Relaxed structures from a DFT study of the recoil ejection of Al from the surface of bare RuAl(110)

They can include metastable forms, forms that only their symmetry keeps from distorting, and reference structures, such as a clean host or a free molecule. Many lattices were held, and may come from another functional. Learned potentials proposed many of the starting structures, and made any amorphous part.

A slab (32 Al and 32 Ru atoms), relaxed in r2SCAN with the first 32 atoms held:
64
Lattice="11.9071 0 0 -5.9535 8.4196 0 0 0 20.3" pbc="T T F"
Al 1.488 0 2
Al 4.465 0 2
Al 7.442 0 2
Al 10.419 0 2
Ru 0 2.105 2
Ru 2.977 2.105 2
Ru 5.954 2.105 2
Ru 8.93 2.105 2
Al -1.488 4.21 2
Al 1.488 4.21 2
Al 4.465 4.21 2
Al 7.442 4.21 2
Ru -2.977 6.315 2
Ru 0 6.315 2
Ru 2.977 6.315 2
Ru 5.954 6.315 2
Ru 0 0 4.105
Ru 2.977 0 4.105
Ru 5.954 0 4.105
Ru 8.93 0 4.105
Al -1.488 2.105 4.105
Al 1.488 2.105 4.105
Al 4.465 2.105 4.105
Al 7.442 2.105 4.105
Ru -2.977 4.21 4.105
Ru 0 4.21 4.105
Ru 2.977 4.21 4.105
Ru 5.954 4.21 4.105
Al -4.465 6.315 4.105
Al -1.488 6.315 4.105
Al 1.488 6.315 4.105
Al 4.465 6.315 4.105
Al 1.488 0 6.2
Al 4.465 0 6.2
Al 7.442 0 6.2
Al 10.419 0 6.2
Ru 0 2.105 6.201
Ru 2.977 2.105 6.2
Ru 5.954 2.105 6.2
Ru 8.931 2.105 6.2
Al -1.488 4.21 6.2
Al 1.488 4.21 6.2
Al 4.465 4.21 6.2
Al 7.442 4.21 6.2
Ru -2.977 6.315 6.201
Ru 0.001 6.315 6.2
Ru 2.976 6.315 6.201
Ru 5.954 6.315 6.2
Ru 0 0.001 8.31
Ru 2.977 0.001 8.309
Ru 5.953 0.001 8.309
Ru 8.93 0.001 8.309
Al -1.489 2.106 8.297
Al 1.488 2.106 8.297
Al 4.465 2.107 8.297
Al 7.442 2.106 8.297
Ru -2.977 4.21 8.31
Ru 0 4.211 8.309
Ru 2.977 4.211 8.31
Ru 5.954 4.211 8.309
Al -4.465 6.316 8.297
Al -1.489 6.315 8.297
Al 1.488 6.315 8.297
Al 4.465 6.315 8.297
